Relaxed structures: Fm-3m Ag(110) on F-43m ZnSe(110)

2 cells of Ag(110) on 1 of ZnSe(110), with [001] along [1-10]; the film is strained by −2.2% and −2.2% in the plane and +2.6% along its normal. The learned potential PET-MAD placed the film on the substrate, for up to three pairs of terminations. DFT then relaxed up to 6 Å on each side of the interface, with the rest of the substrate held and the rest of the film rigid, and the same atoms of each slab alone.

The strained slab of Fm-3m Ag(110) alone (Ag16), relaxed in r2SCAN+rVV10:
16
Lattice="3.9914 0 0 0 5.6447 0 0 0 24" pbc="T T F"
Ag 1.988 2.768 6.883
Ag 1.988 5.59 6.883
Ag 3.985 1.356 8.272
Ag 3.985 4.179 8.272
Ag 1.991 2.768 9.79
Ag 1.991 5.59 9.79
Ag 3.987 1.356 11.258
Ag 3.987 4.178 11.258
Ag 1.992 2.767 12.742
Ag 1.992 5.589 12.742
Ag 3.985 1.357 14.21
Ag 3.985 4.179 14.21
Ag 1.988 2.764 15.729
Ag 1.988 5.587 15.729
Ag 3.982 1.353 17.117
Ag 3.982 4.176 17.117
